Relaxed structures: Fm-3m CoSi2(111) on I4/mmm Li2CN2(101)

8 cells of CoSi2(111) on 6 of Li2CN2(101), with [12-3] along [11-1]; the film is strained by +4.5% and +1.1% in the plane and −1.5% along its normal. The learned potential PET-MAD placed the film on the substrate, for up to three pairs of terminations. DFT then relaxed up to 6 Å on each side of the interface, with the rest of the substrate held and the rest of the film rigid, and the same atoms of each slab alone.

The interface (36 C, 32 Co, 72 Li, 72 N and 64 Si atoms), relaxed in r2SCAN+rVV10:
276
Lattice="-3.6352 9.4536 0 -9.088 -4.7268 0 0 0 44.8" pbc="T T F"
Li -7.27 -0.451 7.115
Li -3.635 -0.451 7.115
Li -9.088 4.276 7.115
Li -5.453 4.276 7.115
Li -1.818 4.276 7.115
Li -3.635 9.003 7.115
N -9.085 -1.202 7.407
N -5.45 -1.202 7.407
N -10.903 3.525 7.407
N -7.268 3.525 7.407
N -3.633 3.525 7.407
N -5.45 8.252 7.407
C -9.087 -2.346 7.833
C -5.452 -2.346 7.833
C -10.905 2.38 7.833
C -7.269 2.38 7.833
C -3.634 2.38 7.833
C -5.452 7.107 7.833
N -9.088 -3.498 8.267
N -10.906 1.228 8.267
N -7.27 1.229 8.267
N -3.635 1.229 8.267
N -9.088 5.955 8.267
N -5.453 5.955 8.267
Li -9.087 0.399 8.669
Li -5.452 0.399 8.669
Li -1.817 0.399 8.669
Li -10.905 5.126 8.669
Li -7.269 5.126 8.669
Li -3.634 5.126 8.669
Li -9.091 -3.586 10.329
Li -10.908 1.141 10.329
Li -7.273 1.141 10.329
Li -3.638 1.141 10.329
Li -9.091 5.868 10.329
Li -5.455 5.868 10.329
N -9.089 0.27 10.721
N -5.454 0.27 10.721
N -1.819 0.27 10.721
N -10.907 4.997 10.721
N -7.272 4.997 10.721
N -3.637 4.997 10.721
C -9.089 -0.865 11.181
C -5.454 -0.865 11.181
C -1.819 -0.865 11.181
C -10.907 3.862 11.181
C -7.272 3.862 11.181
C -3.636 3.862 11.181
N -9.088 -2 11.642
N -5.453 -2 11.642
N -10.906 2.727 11.642
N -7.27 2.727 11.642
N -3.635 2.727 11.642
N -5.453 7.453 11.642
Li -7.27 -2.879 12.008
Li -9.088 1.848 12.008
Li -5.453 1.848 12.008
Li -1.818 1.848 12.008
Li -7.27 6.575 12.008
Li -3.635 6.575 12.008
Li -9.088 -2.18 13.686
Li -5.453 -2.18 13.686
Li -10.906 2.547 13.686
Li -7.27 2.547 13.686
Li -3.635 2.547 13.686
Li -5.453 7.274 13.686
N -7.27 -3.058 14.052
N -9.088 1.669 14.052
N -5.453 1.669 14.052
N -1.818 1.669 14.052
N -7.27 6.396 14.052
N -3.635 6.396 14.052
C -9.088 0.533 14.525
C -5.453 0.533 14.525
C -1.818 0.533 14.525
C -10.906 5.26 14.525
C -7.27 5.26 14.525
C -3.635 5.26 14.525
N -9.088 -0.603 14.998
N -5.453 -0.603 14.998
N -1.818 -0.603 14.998
N -10.906 4.124 14.998
N -7.27 4.124 14.998
N -3.635 4.124 14.998
Li -7.27 -1.481 15.363
Li -3.635 -1.481 15.363
Li -9.088 3.246 15.363
Li -5.453 3.246 15.363
Li -1.818 3.246 15.363
Li -3.635 7.973 15.363
Li -9.088 -0.782 17.041
Li -5.453 -0.782 17.041
Li -1.818 -0.782 17.041
Li -10.906 3.945 17.041
Li -7.27 3.945 17.041
Li -3.635 3.945 17.041
N -7.27 -1.66 17.407
N -3.635 -1.66 17.407
N -9.088 3.067 17.407
N -5.453 3.067 17.407
N -1.818 3.067 17.407
N -3.635 7.794 17.407
C -7.27 -2.796 17.88
C -9.088 1.931 17.88
C -5.453 1.931 17.88
C -1.818 1.931 17.88
C -7.27 6.658 17.88
C -3.635 6.658 17.88
N -9.088 0.795 18.353
N -5.453 0.795 18.353
N -1.818 0.795 18.353
N -10.906 5.522 18.353
N -7.27 5.522 18.353
N -3.635 5.522 18.353
Li -7.27 -0.083 18.719
Li -3.635 -0.083 18.719
Li -9.088 4.644 18.719
Li -5.453 4.644 18.719
Li -1.818 4.644 18.719
Li -3.635 9.371 18.719
Li -9.088 0.616 20.397
Li -5.453 0.616 20.397
Li -1.818 0.616 20.397
Li -10.906 5.343 20.397
Li -7.27 5.343 20.397
Li -3.635 5.343 20.397
N -5.448 4.451 20.748
N -1.821 4.479 20.747
N -7.272 -0.202 20.767
N -3.637 -0.242 20.781
N -9.088 4.474 20.776
N -3.632 9.173 20.787
C -7.272 -1.351 21.202
C -3.603 -1.392 21.213
C -9.114 3.333 21.228
C -1.805 3.344 21.218
C -3.647 8.034 21.247
C -5.457 3.332 21.253
N -7.27 -2.494 21.644
N -7.211 6.911 21.638
N -9.137 2.188 21.673
N -1.789 2.216 21.697
N -3.659 6.893 21.701
N -5.466 2.215 21.763
Li -10.941 1.314 22.046
Li -9.079 6.125 22.021
Li -9.07 -3.376 22.071
Li -7.286 1.392 22.069
Li -3.617 1.377 22.09
Li -5.447 6.004 22.061
Li -7.234 -2.518 23.717
Li -9.216 2.063 23.702
Li -7.245 6.752 23.681
Li -1.753 2.2 23.806
Li -3.685 6.716 23.761
Li -5.417 2.144 23.871
N -9.009 -3.293 24.135
N -10.959 1.019 24.128
N -7.338 1.299 24.149
N -3.566 1.402 24.129
N -9.107 6.133 24.062
N -5.473 5.671 24.178
C -9.21 4.934 24.333
C -9.119 -4.511 24.352
C -3.58 0.183 24.351
N -3.593 -1.008 24.578
N -9.301 3.748 24.591
N -3.769 8.477 24.558
C -10.878 0.056 24.844
C -7.219 0.298 24.811
C -5.489 4.661 24.841
Li -5.231 -1.831 25.443
Li -11.08 3.263 25.448
Li -5.501 7.831 25.41
N -7.096 -0.732 25.511
Li -7.628 3.085 25.479
N -5.521 3.571 25.466
N -1.706 3.747 25.551
Li -8.888 -2.038 25.724
Li -3.478 2.481 25.805
Si -6.797 -0.413 27.383
Si -5.476 3.244 27.354
Si -1.581 3.779 27.435
Si -2.902 0.214 27.537
Si -8.111 -3.953 27.564
Si -9.294 2.559 27.608
Si -7.894 6.099 27.565
Si -4.045 6.702 27.572
Co -5.02 1.025 28.032
Co -6.352 -2.563 28.126
Co -8.894 0.395 28.136
Co -1.139 1.59 28.099
Co -11.385 3.345 28.145
Co -7.551 3.934 28.128
Co -3.684 4.53 28.139
Co -6.144 7.498 28.119
Si -7.104 1.751 28.747
Si -8.463 -1.772 28.76
Si -4.629 -1.152 28.762
Si -11.008 1.157 28.802
Si -3.26 2.362 28.772
Si -9.636 4.721 28.825
Si -5.788 5.302 28.795
Si -4.399 8.869 28.806
Si -5.011 0.978 30.329
Si -6.361 -2.572 30.39
Si -8.86 0.371 30.391
Si -1.143 1.565 30.374
Si -11.358 3.331 30.408
Si -7.491 3.921 30.391
Si -3.638 4.511 30.396
Si -6.135 7.472 30.388
Co -8.466 -1.801 31.071
Co -4.605 -1.201 31.073
Co -10.961 1.143 31.093
Co -7.095 1.741 31.07
Co -3.241 2.338 31.072
Co -9.596 4.694 31.107
Co -5.74 5.285 31.089
Co -4.378 8.834 31.097
Si -8.075 -3.972 31.778
Si -6.707 -0.428 31.78
Si -2.854 0.166 31.773
Si -9.202 2.512 31.77
Si -5.346 3.103 31.778
Si -1.485 3.695 31.787
Si -7.847 6.077 31.773
Si -3.988 6.653 31.776
Si -8.489 -1.799 33.372
Si -4.627 -1.208 33.372
Si -10.989 1.155 33.372
Si -7.126 1.746 33.372
Si -3.264 2.337 33.372
Si -9.625 4.7 33.372
Si -5.763 5.291 33.372
Si -4.4 8.836 33.372
Co -8.09 -3.978 34.087
Co -6.726 -0.433 34.087
Co -2.864 0.158 34.087
Co -9.226 2.521 34.087
Co -5.363 3.112 34.087
Co -1.501 3.703 34.087
Co -7.862 6.066 34.087
Co -4 6.657 34.087
Si -6.337 -2.612 34.816
Si -8.836 0.342 34.816
Si -4.974 0.933 34.816
Si -1.111 1.524 34.816
Si -11.335 3.296 34.816
Si -7.473 3.887 34.816
Si -3.61 4.478 34.816
Si -6.109 7.432 34.816
Si -8.109 -3.967 36.392
Si -6.746 -0.422 36.392
Si -2.884 0.169 36.392
Si -9.245 2.532 36.392
Si -5.383 3.123 36.392
Si -1.52 3.714 36.392
Si -7.882 6.077 36.392
Si -4.019 6.668 36.392
Co -6.357 -2.596 37.099
Co -8.856 0.358 37.099
Co -4.994 0.949 37.099
Co -1.131 1.54 37.099
Co -11.355 3.313 37.099
Co -7.493 3.903 37.099
Co -3.63 4.494 37.099
Co -6.13 7.448 37.099
Si -8.462 -1.819 37.688
Si -4.6 -1.229 37.688
Si -10.961 1.135 37.688
Si -7.099 1.726 37.688
Si -3.236 2.317 37.688
Si -9.598 4.68 37.688
Si -5.736 5.271 37.688
Si -4.372 8.816 37.688

The strained slab of Fm-3m CoSi2(111) alone (32 Co and 64 Si atoms), relaxed in r2SCAN+rVV10:
96
Lattice="-3.6352 9.4536 0 -9.088 -4.7268 0 0 0 24" pbc="T T F"
Si -8.122 -3.929 6.914
Si -6.759 -0.384 6.914
Si -2.896 0.207 6.914
Si -9.258 2.571 6.914
Si -5.396 3.161 6.914
Si -1.533 3.752 6.914
Si -7.895 6.116 6.914
Si -4.032 6.706 6.914
Co -6.369 -2.556 7.518
Co -8.868 0.398 7.518
Co -5.006 0.989 7.518
Co -1.143 1.58 7.518
Co -11.367 3.352 7.518
Co -7.505 3.943 7.518
Co -3.643 4.534 7.518
Co -6.142 7.488 7.518
Si -8.477 -1.778 8.202
Si -4.614 -1.188 8.202
Si -10.976 1.176 8.202
Si -7.113 1.767 8.202
Si -3.251 2.357 8.202
Si -9.613 4.721 8.202
Si -5.75 5.312 8.202
Si -4.387 8.857 8.202
Si -6.367 -2.562 9.783
Si -8.866 0.393 9.783
Si -5.003 0.984 9.783
Si -1.141 1.575 9.783
Si -11.365 3.347 9.783
Si -7.503 3.938 9.783
Si -3.64 4.529 9.783
Si -6.139 7.483 9.783
Co -8.471 -1.785 10.505
Co -4.608 -1.194 10.505
Co -10.97 1.169 10.505
Co -7.108 1.76 10.505
Co -3.245 2.351 10.505
Co -9.607 4.714 10.505
Co -5.744 5.305 10.505
Co -4.381 8.85 10.505
Si -8.076 -3.963 11.183
Si -6.712 -0.418 11.183
Si -2.85 0.173 11.183
Si -9.212 2.536 11.183
Si -5.349 3.127 11.183
Si -1.487 3.718 11.183
Si -7.848 6.081 11.183
Si -3.986 6.672 11.183
Si -8.478 -1.786 12.787
Si -4.616 -1.196 12.787
Si -10.977 1.168 12.787
Si -7.115 1.759 12.787
Si -3.252 2.35 12.787
Si -9.614 4.713 12.787
Si -5.752 5.304 12.787
Si -4.388 8.849 12.787
Co -8.078 -3.965 13.502
Co -6.715 -0.42 13.502
Co -2.853 0.171 13.502
Co -9.214 2.534 13.502
Co -5.352 3.125 13.502
Co -1.489 3.716 13.502
Co -7.851 6.079 13.502
Co -3.989 6.67 13.502
Si -6.325 -2.599 14.23
Si -8.825 0.355 14.23
Si -4.962 0.946 14.23
Si -1.1 1.537 14.23
Si -11.324 3.309 14.23
Si -7.461 3.9 14.23
Si -3.599 4.491 14.23
Si -6.098 7.445 14.23
Si -8.098 -3.954 15.807
Si -6.735 -0.409 15.807
Si -2.872 0.182 15.807
Si -9.234 2.545 15.807
Si -5.371 3.136 15.807
Si -1.509 3.727 15.807
Si -7.871 6.09 15.807
Si -4.008 6.681 15.807
Co -6.346 -2.583 16.513
Co -8.845 0.371 16.513
Co -4.982 0.962 16.513
Co -1.12 1.553 16.513
Co -11.344 3.325 16.513
Co -7.481 3.916 16.513
Co -3.619 4.507 16.513
Co -6.118 7.461 16.513
Si -8.451 -1.807 17.102
Si -4.588 -1.216 17.102
Si -10.95 1.148 17.102
Si -7.088 1.739 17.102
Si -3.225 2.329 17.102
Si -9.587 4.693 17.102
Si -5.724 5.284 17.102
Si -4.361 8.829 17.102
